Relaxed structures from a DFT study of interstitial Ta in In3AlAs4 (P-43m)

They can include metastable forms and reference structures, such as a clean host or a free molecule. Learned potentials proposed many of the starting structures, and made any amorphous part.

A periodic cell (Al6As24In18Ta, charge +1), relaxed in r2SCAN+rVV10:
49
Lattice="-5.9727 -5.9727 5.9727 -5.9727 5.9727 5.9727 -5.9727 0 -11.9455" pbc="T T T"
As -7.376 1.429 -7.507
As -10.497 -1.402 -7.229
Al -5.896 0.087 -6.052
In -8.998 2.793 -6.028
Al -11.969 0.059 -5.909
In -8.985 -2.979 -5.709
As -7.302 -1.317 -4.591
As -4.593 1.534 -4.533
As -10.58 1.479 -4.434
As -10.96 -4.939 -4.334
In -11.91 -2.91 -3.02
In -5.94 -2.903 -3.017
In -8.844 0.094 -3.031
In -3.053 0.058 -3.015
In -11.882 3.232 -2.94
As -10.287 -1.505 -1.529
As -13.154 1.277 -1.499
As -10.32 4.706 -1.462
As -4.54 -1.375 -1.415
As -7.391 1.483 -1.372
As -16.467 -1.283 -1.292
Al -11.697 -0.127 -0.114
Al -0.373 -0.073 0.045
Al -5.973 0.029 0.042
In -9.007 2.999 0.022
In -8.879 -2.972 0.107
Ta -14.813 0.275 0.196
As -13.309 -1.546 1.22
As -10.527 1.407 1.442
As -1.659 -1.586 1.457
As -7.358 -1.386 1.515
As -4.571 1.455 1.514
As -7.457 4.56 1.462
In -3.037 -0.036 3.035
In -8.911 0.067 3.013
In -14.642 0.305 3
In -6.02 3.046 3.02
In -11.917 -2.91 3.109
In -5.96 -2.898 3.133
As -7.49 -4.511 4.512
As -10.469 -1.345 4.601
As -7.402 1.489 4.607
As -13.19 1.561 4.696
In -9.009 -3.016 6
In -9.136 2.886 5.965
Al -11.938 -0.026 6.067
As -7.422 -1.446 7.369
As -10.617 1.437 7.522
In -8.934 0.004 8.868

A periodic cell (Al6As24In18Ta, charge +1, atomic moments summing to 1.2 μB), relaxed in r2SCAN+rVV10:
49
Lattice="-5.9727 -5.9727 5.9727 -5.9727 5.9727 5.9727 -5.9727 0 -11.9455" pbc="T T T"
As -7.387 1.447 -7.476
As -10.407 -1.463 -7.216
Al -5.92 0.135 -6
In -8.975 2.852 -5.978
Al -11.933 0.005 -5.949
In -8.707 -2.928 -5.701
As -10.892 -4.747 -4.491
As -7.258 -1.206 -4.464
As -10.58 1.47 -4.475
In -5.933 -2.908 -2.979
In -3.063 0.032 -3.025
In -8.945 0.103 -2.964
In -11.909 3.167 -2.967
In -11.923 -2.883 -2.945
As -13.248 1.26 -1.668
As -10.388 -1.431 -1.417
As -4.52 -1.395 -1.39
As -7.393 1.468 -1.369
As -10.448 4.612 -1.367
As -16.442 -1.309 -1.334
Al -0.3 -0.097 0.018
Al -11.866 -0.011 -0.043
Al -5.958 0.018 0.049
In -8.854 -2.935 0.078
In -8.961 2.985 0.057
Ta -14.815 0.333 0.204
As -10.518 -4.418 1.426
As -13.353 -1.494 1.367
As -10.539 1.438 1.449
As -1.613 -1.542 1.459
As -7.325 -1.403 1.527
As -4.553 1.45 1.492
As -7.437 4.567 1.463
In -8.928 0.044 2.993
In -3.041 -0.027 3.038
In -5.974 3.043 3.017
In -11.885 -2.955 3.115
In -5.913 -2.931 3.147
In -14.892 0.141 3.09
As -7.469 -4.554 4.488
As -10.477 -1.357 4.6
As -13.3 1.511 4.588
As -7.374 1.452 4.573
In -8.984 -3.048 5.964
Al -11.986 -0.006 6.006
In -9.054 2.885 5.967
As -7.392 -1.498 7.332
As -10.635 1.446 7.439
In -8.966 -0.025 8.75

A periodic cell (Al6As24In18Ta, charge -1), relaxed in r2SCAN+rVV10:
49
Lattice="-5.9727 -5.9727 5.9727 -5.9727 5.9727 5.9727 -5.9727 0 -11.9455" pbc="T T T"
As -7.384 1.39 -7.545
As -10.391 -1.485 -7.215
Al -5.879 0.106 -6.085
In -9 2.749 -6.032
Al -11.951 -0.046 -5.947
In -8.679 -2.961 -5.654
As -10.919 -4.767 -4.671
As -7.207 -1.19 -4.487
As -10.599 1.416 -4.478
In -3.091 0.012 -3.099
In -11.851 -2.992 -3.015
In -5.918 -2.925 -2.982
In -8.931 0.076 -2.976
In -11.867 3.158 -2.944
As -13.295 1.284 -1.683
As -10.325 4.716 -1.506
As -10.441 -1.412 -1.436
As -4.507 -1.392 -1.398
As -7.396 1.463 -1.371
As -16.416 -1.291 -1.28
As -7.236 -4.374 -1.22
Al -0.364 -0.089 -0.079
Al -11.931 0.027 -0.001
Al -5.966 0.01 0.037
In -8.974 3.041 -0.001
In -8.904 -2.876 0.098
Ta -14.693 0.316 0.317
As -13.325 -1.675 1.231
As -10.541 -4.432 1.393
As -10.503 1.451 1.423
As -7.324 -1.39 1.547
As -4.548 1.414 1.469
As -7.416 4.524 1.475
In -3.028 -0.094 2.99
In -8.917 0.072 2.999
In -14.624 0.37 3.006
In -11.936 -2.947 3.066
In -5.892 3.042 3.057
In -5.911 -2.945 3.157
As -7.548 -4.544 4.412
As -10.499 -1.357 4.577
As -7.361 1.438 4.583
In -9.007 -3.042 5.947
In -9.059 2.863 5.965
Al -11.959 -0.027 6.057
As -7.395 -1.548 7.341
As -7.552 4.388 7.392
As -10.615 1.427 7.467
In -8.955 -0.059 8.778

A periodic cell (Al6As24In18Ta, charge -1, atomic moments summing to 1.1 μB), relaxed in r2SCAN+rVV10:
49
Lattice="-5.9727 -5.9727 5.9727 -5.9727 5.9727 5.9727 -5.9727 0 -11.9455" pbc="T T T"
In -8.98 -0.068 -8.934
As -7.375 1.419 -7.522
As -10.442 -1.431 -7.239
Al -5.863 0.095 -6.074
In -9.028 2.803 -6.084
Al -11.936 0.036 -5.936
In -8.912 -3.011 -5.66
As -7.258 -1.281 -4.593
As -10.572 1.489 -4.456
As -4.621 1.552 -4.507
As -10.984 -5.153 -4.289
In -11.844 -3.025 -3.107
In -5.946 -2.911 -3.008
In -14.801 -0.002 -3.006
In -8.862 0.067 -3.041
In -3.068 0.051 -3.046
In -11.853 3.297 -2.974
As -10.355 -1.493 -1.56
As -13.158 1.408 -1.575
As -10.253 4.733 -1.492
As -4.524 -1.398 -1.411
As -7.408 1.452 -1.362
As -16.504 -1.299 -1.338
As -7.199 -4.379 -1.201
Al -11.814 -0.064 -0.195
Al -0.362 -0.054 -0.05
Al -5.966 0.017 0.033
In -9.033 2.988 0.021
In -8.944 -2.942 0.093
Ta -14.794 0.234 0.248
As -13.206 -1.661 1.07
As -10.559 1.386 1.427
As -7.353 -1.4 1.501
As -4.546 1.432 1.483
As -7.456 4.545 1.454
In -8.92 0.059 2.994
In -14.444 0.277 2.961
In -5.96 3.052 3
In -12.021 -2.856 3.111
In -5.92 -2.911 3.113
As -7.516 -4.485 4.463
As -10.483 -1.339 4.601
As -7.378 1.474 4.574
In -9.003 -2.99 5.991
In -9.115 2.843 5.97
Al -11.919 -0.01 6.095
As -7.377 -1.466 7.364
As -7.611 4.4 7.357
As -10.559 1.387 7.555

A periodic cell (Al6As24In18Ta, charge -3), relaxed in r2SCAN+rVV10:
49
Lattice="-5.9727 -5.9727 5.9727 -5.9727 5.9727 5.9727 -5.9727 0 -11.9455" pbc="T T T"
In -8.795 -0.054 -9.059
As -7.122 1.381 -7.656
As -10.424 -1.302 -7.394
As -10.279 4.292 -7.349
Al -5.874 -0.054 -6.098
In -8.915 2.372 -6.099
In -9.461 -2.959 -5.488
As -7.4 -1.371 -4.656
As -4.631 1.465 -4.528
As -10.62 1.325 -4.42
As -10.975 -5.74 -4.021
In -11.493 -3.008 -3.416
In -5.984 -2.828 -3.001
In -14.867 -0.052 -2.991
In -3.034 0.061 -3.015
In -6.119 3.07 -2.989
In -11.888 3.187 -2.983
In -8.93 -0.072 -2.948
As -10.231 4.654 -1.514
As -10.552 -1.451 -1.403
As -4.516 -1.378 -1.391
As -13.36 1.456 -1.429
As -7.448 1.459 -1.387
As -7.261 -4.32 -1.187
Al -11.998 -0.059 -0.023
Al -5.981 0.057 0
In -9.042 -2.897 0.119
In -9.085 2.946 0.056
Ta -15.128 0.275 0.158
As -13.543 -1.673 1.149
As -7.46 4.536 1.45
As -7.388 -1.356 1.465
As -10.629 1.389 1.506
As -4.539 1.413 1.46
In -14.328 0.538 2.763
In -8.97 0.048 3.018
In -5.972 3.025 2.994
In -5.92 -2.856 3.051
As -7.499 -4.403 4.459
As -10.595 -1.368 4.539
As -7.432 1.488 4.56
Al -6.018 -0.005 5.95
In -9.07 -2.942 5.985
In -9.042 2.938 6.045
Al -11.954 0.013 6.065
As -7.338 4.54 7.161
As -7.422 -1.474 7.355
As -10.56 1.403 7.517
Al -11.761 0.223 11.535

A periodic cell (Al6As24In18Ta, charge -3, atomic moments summing to 1.1 μB), relaxed in r2SCAN+rVV10:
49
Lattice="-5.9727 -5.9727 5.9727 -5.9727 5.9727 5.9727 -5.9727 0 -11.9455" pbc="T T T"
In -8.823 -0.011 -9.002
As -7.181 1.481 -7.627
As -10.421 4.388 -7.461
As -10.44 -1.306 -7.388
Al -5.91 -0.013 -6.092
In -8.949 2.589 -6.09
In -9.436 -2.99 -5.536
As -7.405 -1.368 -4.671
As -10.602 1.398 -4.456
As -4.607 1.463 -4.516
As -10.935 -5.724 -3.967
In -11.457 -3.029 -3.44
In -5.975 -2.816 -3.015
In -14.828 -0.003 -3.015
In -8.928 -0.05 -2.988
In -2.991 0.075 -2.993
In -11.877 3.211 -2.967
In -6.095 3.02 -2.943
As -13.281 1.445 -1.451
As -10.261 4.683 -1.494
As -10.52 -1.456 -1.445
As -4.518 -1.367 -1.404
As -7.471 1.443 -1.363
As -7.25 -4.337 -1.202
Al -11.966 -0.065 -0.057
Al -5.992 0.033 0.001
In -9.035 -2.909 0.09
Ta -15.061 0.219 0.105
In -9.138 2.943 0.053
As -13.416 -1.639 1.194
As -4.525 1.397 1.428
As -7.485 4.521 1.436
As -7.393 -1.38 1.471
As -10.635 1.366 1.522
In -14.276 0.68 2.652
In -6.015 2.954 2.922
In -8.97 0.028 3.018
In -5.925 -2.871 3.065
As -7.415 -4.467 4.521
As -10.567 -1.398 4.554
As -7.442 1.473 4.56
In -9.013 -2.96 5.979
Al -6.007 0.011 5.959
In -9.098 2.904 6.016
Al -11.961 -0.025 6.057
As -7.464 4.473 7.238
As -7.397 -1.47 7.365
As -10.59 1.387 7.517
Al -11.906 0.001 11.774

A periodic cell (Al6As24In18Ta, charge +5), relaxed in r2SCAN+rVV10:
49
Lattice="-5.9727 -5.9727 5.9727 -5.9727 5.9727 5.9727 -5.9727 0 -11.9455" pbc="T T T"
As -7.347 1.37 -7.477
In -8.947 -2.719 -5.986
In -8.94 2.753 -5.987
Al -5.963 0.03 -5.945
As -10.456 -4.565 -4.576
As -4.518 1.459 -4.586
As -7.343 -1.393 -4.499
As -10.538 1.367 -4.501
In -11.827 3.148 -3.145
In -8.898 0.026 -2.967
In -3.021 -0.002 -2.995
In -12.026 -2.825 -2.867
In -5.806 2.872 -2.853
As -4.558 -1.408 -1.454
As -16.425 -1.398 -1.417
As -10.419 -1.426 -1.426
As -13.403 1.412 -1.423
As -7.402 1.451 -1.412
As -10.555 4.491 -1.349
In -8.892 -2.973 0.041
Ta -14.913 0.016 -0.015
Al -11.758 0.025 -0.001
Al -5.961 0 -0.016
Al -0.159 0.021 -0.03
In -8.914 2.978 0.038
As -13.41 -1.395 1.396
As -7.36 -1.409 1.428
As -1.497 -1.427 1.401
As -4.515 1.446 1.381
As -7.406 4.604 1.426
As -10.47 1.451 1.464
In -6.104 2.874 2.822
In -3.019 0.027 2.94
In -5.98 -2.987 2.956
In -8.894 0.001 2.969
In -11.905 2.986 2.983
In -14.925 -0.007 3.241
As -7.417 -4.522 4.478
As -10.483 -1.368 4.518
As -4.576 -1.391 4.47
As -13.314 1.474 4.566
As -7.395 1.466 4.556
In -8.978 -2.999 5.903
Al -5.958 0.03 5.915
In -8.997 3.002 5.904
Al -11.931 -0.013 5.959
As -7.34 -1.481 7.291
As -10.543 1.471 7.35
In -8.936 -0.01 8.682

A periodic cell (Al6As24In18Ta, charge -2, atomic moments summing to 0.5 μB), relaxed in r2SCAN+rVV10:
49
Lattice="-5.9727 -5.9727 5.9727 -5.9727 5.9727 5.9727 -5.9727 0 -11.9455" pbc="T T T"
In -8.829 -0.003 -8.999
As -7.189 1.481 -7.621
As -10.417 4.395 -7.469
As -10.428 -1.318 -7.371
Al -5.922 -0.005 -6.081
In -8.954 2.593 -6.067
In -9.45 -3.011 -5.5
As -7.418 -1.378 -4.67
As -10.621 1.391 -4.452
As -4.605 1.462 -4.517
As -10.916 -5.83 -4.002
In -11.481 -3.065 -3.401
In -14.823 -0.039 -3.057
In -5.95 -2.791 -3.019
In -8.925 -0.024 -2.993
In -2.971 0.084 -3.014
In -6.057 3.019 -2.932
In -11.886 3.17 -2.921
As -10.519 -1.441 -1.455
As -10.275 4.702 -1.5
As -4.491 -1.349 -1.416
As -13.373 1.432 -1.415
As -7.456 1.452 -1.373
As -7.228 -4.292 -1.189
Al -11.957 -0.077 -0.052
Al -5.989 0.027 -0.005
In -9.109 2.961 0.035
In -9.045 -2.892 0.096
Ta -15.116 0.2 0.157
As -13.459 -1.612 1.251
As -4.524 1.393 1.419
As -7.463 4.526 1.424
As -7.395 -1.374 1.471
As -10.631 1.39 1.491
In -14.25 0.712 2.687
In -6.012 2.944 2.905
In -8.97 0.048 3.001
In -5.911 -2.858 3.058
As -7.411 -4.451 4.503
As -10.552 -1.381 4.551
As -7.442 1.484 4.551
Al -6.015 0.012 5.946
In -9.019 -2.964 5.971
Al -11.95 -0.013 6.048
In -9.091 2.916 6.001
As -7.444 4.465 7.265
As -7.378 -1.498 7.35
As -10.571 1.395 7.514
Al -11.971 -0.056 11.711

A periodic cell (Al6As24In18Ta, charge -2, atomic moments summing to 1.6 μB), relaxed in r2SCAN+rVV10:
49
Lattice="-5.9727 -5.9727 5.9727 -5.9727 5.9727 5.9727 -5.9727 0 -11.9455" pbc="T T T"
In -8.85 -0.015 -9.015
As -7.259 1.455 -7.567
As -10.451 -1.313 -7.396
As -10.438 4.412 -7.428
Al -5.894 -0.015 -6.106
In -8.979 2.63 -6.049
In -9.297 -2.946 -5.601
As -7.36 -1.355 -4.64
As -4.607 1.461 -4.534
As -10.608 1.396 -4.444
As -11.039 -5.516 -3.96
In -11.636 -3.024 -3.315
In -5.955 -2.862 -3.008
In -14.821 -0.007 -2.991
In -8.888 -0.005 -3.001
In -3.002 0.058 -3.011
In -6.075 3.025 -2.962
In -11.883 3.193 -2.946
As -10.457 -1.468 -1.493
As -10.253 4.701 -1.534
As -4.512 -1.384 -1.41
As -13.279 1.437 -1.432
As -7.448 1.46 -1.368
As -7.223 -4.365 -1.193
Al -11.934 -0.087 -0.086
Al -5.983 0.023 -0.005
In -9.132 2.96 0.021
In -9.006 -2.936 0.082
Ta -15.131 0.273 0.151
As -13.421 -1.607 1.196
As -4.531 1.407 1.427
As -7.485 4.511 1.429
As -7.38 -1.4 1.462
As -10.608 1.356 1.486
In -14.31 0.646 2.7
In -6.014 2.968 2.931
In -8.954 0.017 3
In -5.912 -2.901 3.054
As -7.419 -4.487 4.496
As -10.545 -1.406 4.542
As -7.432 1.464 4.55
Al -6.015 5.946 5.83
Al -5.992 0.021 5.948
In -9.002 -2.988 5.96
In -9.09 2.884 6
Al -11.941 -0.052 6.06
As -7.39 -1.462 7.341
As -7.476 4.439 7.267
As -10.564 1.363 7.511

A periodic cell (Al6As24In18Ta, atomic moments summing to 0.6 μB), relaxed in r2SCAN+rVV10:
49
Lattice="-5.9727 -5.9727 5.9727 -5.9727 5.9727 5.9727 -5.9727 0 -11.9455" pbc="T T T"
As -7.409 1.407 -7.498
As -10.45 -1.443 -7.215
Al -5.886 0.1 -6.068
In -9.018 2.786 -6.01
Al -11.966 0.016 -5.925
In -8.848 -2.961 -5.653
As -7.247 -1.251 -4.539
As -4.585 1.538 -4.546
As -10.998 -4.95 -4.392
As -10.602 1.458 -4.439
In -3.064 0.039 -3.057
In -11.922 -2.962 -3.007
In -5.925 -2.898 -2.983
In -8.886 0.087 -3.009
In -11.882 3.231 -2.939
As -13.247 1.323 -1.568
As -10.37 -1.463 -1.506
As -10.31 4.723 -1.475
As -4.511 -1.375 -1.396
As -7.406 1.477 -1.368
As -16.447 -1.304 -1.312
As -7.204 -4.363 -1.198
Al -11.836 -0.06 -0.099
Al -0.355 -0.066 -0.05
Al -5.971 0.029 0.037
In -9.018 3.012 0.02
In -8.913 -2.907 0.113
Ta -14.813 0.304 0.333
As -13.297 -1.609 1.215
As -10.556 1.422 1.432
As -7.352 -1.368 1.53
As -4.559 1.434 1.496
As -7.442 4.531 1.47
In -3.03 -0.073 3.014
In -8.937 0.076 3.007
In -14.574 0.361 3.038
In -5.957 3.042 3.037
In -11.938 -2.928 3.09
In -5.94 -2.904 3.132
As -7.519 -4.51 4.453
As -10.492 -1.354 4.594
As -7.391 1.466 4.591
In -9.006 -3.026 5.98
In -9.102 2.869 5.977
Al -11.944 -0.03 6.08
As -7.415 -1.486 7.362
As -7.593 4.402 7.389
As -10.61 1.426 7.513
In -8.919 0 8.854

A periodic cell (Al6As24In18Ta, atomic moments summing to 1.7 μB), relaxed in r2SCAN+rVV10:
49
Lattice="-5.9727 -5.9727 5.9727 -5.9727 5.9727 5.9727 -5.9727 0 -11.9455" pbc="T T T"
As -7.47 1.383 -7.416
In -8.962 -2.906 -5.963
Al -11.925 -0.04 -5.985
Al -5.997 0.027 -5.957
In -9.045 2.909 -5.981
As -10.787 -4.376 -4.726
As -13.305 -1.527 -4.583
As -7.362 -1.444 -4.533
As -10.567 1.405 -4.507
As -4.599 1.459 -4.521
In -3.04 -0.024 -3.073
In -8.91 0.013 -3.043
In -11.922 3.053 -2.967
In -6.014 -3.033 -2.931
In -11.946 -2.979 -2.841
In -5.952 2.968 -2.825
As -10.425 -1.389 -1.463
As -4.561 -1.419 -1.458
As -16.426 -1.306 -1.483
As -13.404 1.358 -1.479
As -7.451 1.415 -1.382
As -10.514 4.574 -1.371
Al -0.099 0.035 -0.085
Al -11.857 -0.004 -0.009
Al -5.983 -0.012 -0.002
In -8.979 2.997 0.048
In -8.989 -2.968 0.059
Ta -14.853 0.03 0.384
As -13.081 -1.713 1.205
As -7.39 -1.427 1.45
As -4.544 1.432 1.393
As -7.377 4.518 1.448
As -10.527 1.443 1.466
In -2.966 -0.016 2.885
In -5.975 -2.977 3.013
In -8.937 0.016 2.976
In -5.946 2.956 3.007
In -14.857 -0.002 3.065
As -7.482 -4.557 4.431
As -4.505 -1.399 4.487
As -10.479 -1.376 4.584
As -7.388 1.414 4.564
As -13.38 1.433 4.66
In -8.948 -3.013 5.939
In -8.976 2.995 5.921
Al -11.939 0.001 6.018
As -7.389 4.512 7.34
As -10.539 1.49 7.373
In -8.912 0.002 8.731

A periodic cell (Al6As24In18Ta, charge +2, atomic moments summing to 0.6 μB), relaxed in r2SCAN+rVV10:
49
Lattice="-5.9727 -5.9727 5.9727 -5.9727 5.9727 5.9727 -5.9727 0 -11.9455" pbc="T T T"
In -8.975 0.068 -8.913
As -7.342 1.493 -7.44
As -10.49 -1.346 -7.32
In -8.959 -2.958 -5.936
Al -11.932 0.086 -5.945
Al -5.973 0.087 -5.937
In -8.948 2.877 -5.941
As -7.416 -1.348 -4.561
As -4.548 1.508 -4.52
As -10.561 1.495 -4.447
As -10.752 -4.815 -4.294
In -5.987 -2.902 -3.032
In -11.903 -2.827 -2.956
In -3.03 0.037 -2.962
In -8.928 0.071 -2.97
In -11.971 3.145 -2.956
As -13.126 1.162 -1.612
As -10.331 -1.483 -1.398
As -4.574 -1.394 -1.426
As -16.437 -1.331 -1.36
As -7.377 1.478 -1.41
As -10.536 4.503 -1.269
Al -11.729 -0.052 -0.023
Al -5.967 0.03 0.032
Ta -14.922 0.285 0.03
In -8.838 -3.019 0.081
Al -0.203 -0.056 0.086
In -8.933 2.936 0.08
As -13.412 -1.332 1.426
As -7.448 4.612 1.434
As -1.601 -1.486 1.46
As -7.36 -1.399 1.489
As -10.509 1.43 1.497
As -4.554 1.476 1.472
In -6.04 3.043 2.946
In -8.902 0.036 3.024
In -11.859 -2.929 3.091
In -5.942 -2.903 3.093
In -14.946 -0.015 3.266
As -7.391 -4.544 4.538
As -10.453 -1.36 4.605
As -13.284 1.475 4.557
As -7.38 1.508 4.582
In -9.063 2.955 5.948
In -8.968 -3.041 5.953
Al -11.939 0.011 6.004
As -7.37 -1.471 7.307
As -10.591 1.477 7.446
In -8.931 -0.012 8.74

A periodic cell (Al6As24In18Ta, charge +2, atomic moments summing to 1.7 μB), relaxed in r2SCAN+rVV10:
49
Lattice="-5.9727 -5.9727 5.9727 -5.9727 5.9727 5.9727 -5.9727 0 -11.9455" pbc="T T T"
As -7.358 1.398 -7.424
In -8.935 -2.84 -5.956
Al -11.918 0.024 -5.988
In -8.936 2.829 -5.957
Al -5.967 0.025 -5.926
As -13.305 -1.455 -4.583
As -10.531 -4.507 -4.502
As -7.372 -1.393 -4.489
As -10.526 1.401 -4.493
As -4.529 1.461 -4.532
In -11.9 3.098 -3.075
In -2.996 0.019 -2.965
In -11.95 -2.885 -2.875
In -8.93 0.023 -2.944
As -13.31 1.478 -1.45
As -10.462 -1.398 -1.367
As -4.541 -1.409 -1.423
As -7.394 1.452 -1.394
As -10.55 4.525 -1.363
In -8.92 -2.97 0.049
Ta -14.899 0.004 0.01
Al -11.885 0.038 0.015
Al -5.957 0.006 0.015
In -8.948 2.984 0.035
As -1.456 -1.4 1.399
As -4.518 1.45 1.421
As -7.423 4.601 1.42
As -13.366 -1.462 1.492
As -7.367 -1.414 1.453
As -10.493 1.442 1.472
In -6.049 2.961 2.887
In -5.958 -2.975 3
In -8.907 0.019 2.994
In -2.985 0.022 2.975
In -11.916 2.998 3.001
In -11.819 -3.02 3.121
In -14.922 -0.01 3.162
As -7.386 -4.528 4.53
As -4.534 -1.396 4.525
As -10.456 -1.367 4.583
As -13.339 1.471 4.576
As -7.374 1.463 4.56
In -8.964 3 5.947
Al -6.007 -5.939 5.99
In -8.937 -2.991 5.964
Al -11.926 0.02 5.991
As -10.507 1.467 7.404
In -8.913 -0.008 8.815
As -10.494 -1.449 10.494

A periodic cell (Al6As24In18Ta, charge +4, atomic moments summing to 0.6 μB), relaxed in r2SCAN+rVV10:
49
Lattice="-5.9727 -5.9727 5.9727 -5.9727 5.9727 5.9727 -5.9727 0 -11.9455" pbc="T T T"
As -7.353 1.381 -7.432
In -8.942 -2.744 -5.958
In -8.941 2.796 -5.958
Al -5.954 0.027 -5.92
As -4.515 1.463 -4.554
As -10.489 -4.536 -4.533
As -7.338 -1.396 -4.475
As -10.529 1.383 -4.482
In -11.85 3.121 -3.089
In -3.006 0.012 -2.968
In -12.002 -2.854 -2.853
In -8.899 0.025 -2.947
In -5.832 2.895 -2.847
As -16.458 -1.403 -1.404
As -10.432 -1.411 -1.401
As -4.541 -1.405 -1.424
As -13.36 1.439 -1.407
As -7.399 1.449 -1.385
As -10.538 4.507 -1.341
Ta -14.909 0.025 0.014
Al -11.79 0.028 0.031
Al -5.956 0 0.013
Al -0.117 0.03 0.004
In -8.904 -2.962 0.051
In -8.909 2.993 0.059
As -13.373 -1.406 1.439
As -1.476 -1.412 1.433
As -4.507 1.446 1.408
As -7.365 -1.408 1.452
As -10.464 1.456 1.48
As -7.393 4.6 1.46
In -6.064 2.893 2.876
In -5.979 -2.985 2.987
In -8.897 0.011 2.995
In -3.01 0.026 2.974
In -11.896 2.984 3.015
In -14.921 0.009 3.225
As -7.41 -4.518 4.52
As -10.483 -1.369 4.547
As -4.571 -1.391 4.508
As -13.318 1.473 4.593
As -7.387 1.464 4.581
In -8.967 -2.982 5.938
In -8.973 3.013 5.944
Al -11.926 -0.003 5.991
Al -5.958 0.027 5.955
As -7.347 -1.467 7.347
As -10.529 1.477 7.382
In -8.936 0.007 8.754

A periodic cell (Al6As24In18Ta, charge +3, atomic moments summing to 1.3 μB), relaxed in r2SCAN+rVV10:
49
Lattice="-5.9727 -5.9727 5.9727 -5.9727 5.9727 5.9727 -5.9727 0 -11.9455" pbc="T T T"
As -7.603 1.429 -7.459
Ta -10.395 1.513 -7.512
In -8.931 -2.959 -5.974
Al -6.058 -0.001 -6.019
In -8.788 3.254 -5.79
As -10.446 1.427 -4.664
As -10.533 -4.516 -4.589
As -7.385 -1.437 -4.559
As -4.612 1.469 -4.634
In -11.972 -3 -2.988
In -5.954 -2.956 -2.993
In -8.917 -0.041 -3.006
In -3.064 0.08 -3.032
In -11.903 2.943 -3.021
As -10.542 -1.411 -1.472
As -13.379 1.443 -1.462
As -10.565 4.584 -1.491
As -4.54 -1.378 -1.442
As -7.409 1.45 -1.439
In -9.017 2.999 -0.075
In -8.982 -2.965 -0.045
Al -5.997 0.006 0.014
Al -11.893 0.074 -0.038
As -7.525 4.689 1.277
As -7.418 -1.436 1.383
As -10.482 1.47 1.441
As -4.551 1.437 1.538
As -13.233 -1.269 1.555
In -2.847 -0.267 2.712
In -6.179 3.206 2.813
In -6.003 -2.953 2.935
In -8.944 -0.039 2.933
In -11.897 -3 3.018
In -14.968 0.083 2.998
As -7.411 -4.529 4.498
As -4.516 -1.376 4.492
As -7.31 1.409 4.493
As -13.373 1.484 4.517
As -4.507 4.483 4.492
As -10.477 -1.415 4.555
Al -11.916 0.064 5.909
In -8.982 2.961 5.881
In -8.958 -3.002 5.972
Al -6.032 -0.108 6.02
As -7.251 4.413 7.209
As -7.437 -1.466 7.425
As -10.506 1.455 7.385
In -8.947 0.032 8.917
Al -11.906 0.037 11.854

A periodic cell (Al6As24In18Ta, charge +2, atomic moments summing to 0.6 μB), relaxed in r2SCAN+rVV10:
49
Lattice="-5.9727 -5.9727 5.9727 -5.9727 5.9727 5.9727 -5.9727 0 -11.9455" pbc="T T T"
In -8.923 -0.013 -8.948
As -7.493 1.504 -7.388
In -9.184 -3.015 -5.958
Al -11.943 -0.016 -5.97
Al -6.067 0.147 -5.97
In -9.053 3.011 -5.976
As -7.384 -1.54 -4.617
As -10.551 -4.609 -4.453
As -13.344 -1.45 -4.539
As -10.482 1.366 -4.543
As -4.522 1.39 -4.528
In -11.975 2.955 -3.148
In -2.906 -0.048 -3.046
In -11.951 -2.993 -2.948
In -8.922 0.01 -2.934
In -6.035 -2.962 -2.789
As -10.726 4.779 -1.584
As -7.216 1.356 -1.489
As -16.491 -1.354 -1.412
As -10.496 -1.44 -1.424
As -4.459 -1.424 -1.449
As -13.348 1.519 -1.329
In -8.774 2.856 -0.091
In -8.996 -2.992 0.04
Al -11.975 -0.118 0.024
Al -5.86 -0.029 0.018
Ta -11.49 2.957 -0.019
As -13.387 -1.532 1.43
As -7.35 -1.454 1.37
As -1.472 -1.435 1.383
As -4.487 1.425 1.449
As -7.338 4.492 1.369
As -10.674 1.245 1.661
In -11.829 -2.957 2.979
In -5.981 -3.005 2.97
In -14.793 0.003 2.97
In -8.748 -0.014 3.013
In -5.893 3.011 2.973
As -7.407 -4.541 4.522
As -10.427 -1.381 4.513
As -4.579 -1.408 4.499
As -13.401 1.413 4.642
As -7.311 1.484 4.564
In -8.961 2.946 5.943
Al -6.004 -5.947 5.979
In -8.957 -2.991 5.957
Al -11.873 -0.016 5.972
As -10.489 1.436 7.413
In -8.953 -0.038 8.916

A periodic cell (Al6As24In18Ta, charge +2, atomic moments summing to 0.6 μB), relaxed in r2SCAN+rVV10:
49
Lattice="-5.9727 -5.9727 5.9727 -5.9727 5.9727 5.9727 -5.9727 0 -11.9455" pbc="T T T"
Al -5.999 0.011 -11.881
In -8.989 -0.114 -8.925
As -7.445 1.39 -7.413
As -10.497 -1.51 -7.348
In -8.918 -3.021 -5.92
Al -6.005 0.015 -5.94
In -8.917 2.935 -5.91
As -10.515 -4.545 -4.512
As -13.388 -1.436 -4.502
As -7.374 -1.449 -4.503
As -10.532 1.383 -4.55
As -4.56 1.437 -4.515
In -11.974 -3.029 -2.968
In -9.023 -0.1 -2.968
In -11.975 2.911 -2.997
In -14.897 0.021 -2.943
In -3.061 0.031 -2.912
In -6.08 2.878 -2.941
As -10.612 4.58 -1.486
As -10.544 -1.504 -1.406
As -4.51 -1.544 -1.447
As -16.406 -1.371 -1.297
As -7.475 1.319 -1.313
As -13.323 1.395 -1.348
Al -5.897 -0.141 -0.057
In -9.009 3.198 -0.083
In -8.947 -2.971 0.029
Al -11.883 -0.066 0.047
As -13.367 -1.441 1.493
As -7.415 -1.377 1.52
As -10.346 1.339 1.476
As -4.625 1.32 1.471
As -7.449 4.626 1.483
Ta -7.481 1.457 1.642
In -5.963 -3.008 3.037
In -14.93 0.017 3.012
In -11.908 2.917 2.954
In -5.866 3.212 3.103
In -9.231 -0.352 3.208
As -7.425 1.273 4.396
As -7.429 -4.556 4.585
As -13.363 1.433 4.565
As -10.713 -1.636 4.763
In -8.892 2.902 5.933
Al -5.972 -0.084 5.953
Al -11.969 0.05 6.043
In -8.955 -3.056 6.1
As -10.485 1.432 7.433
As -7.41 4.489 7.4
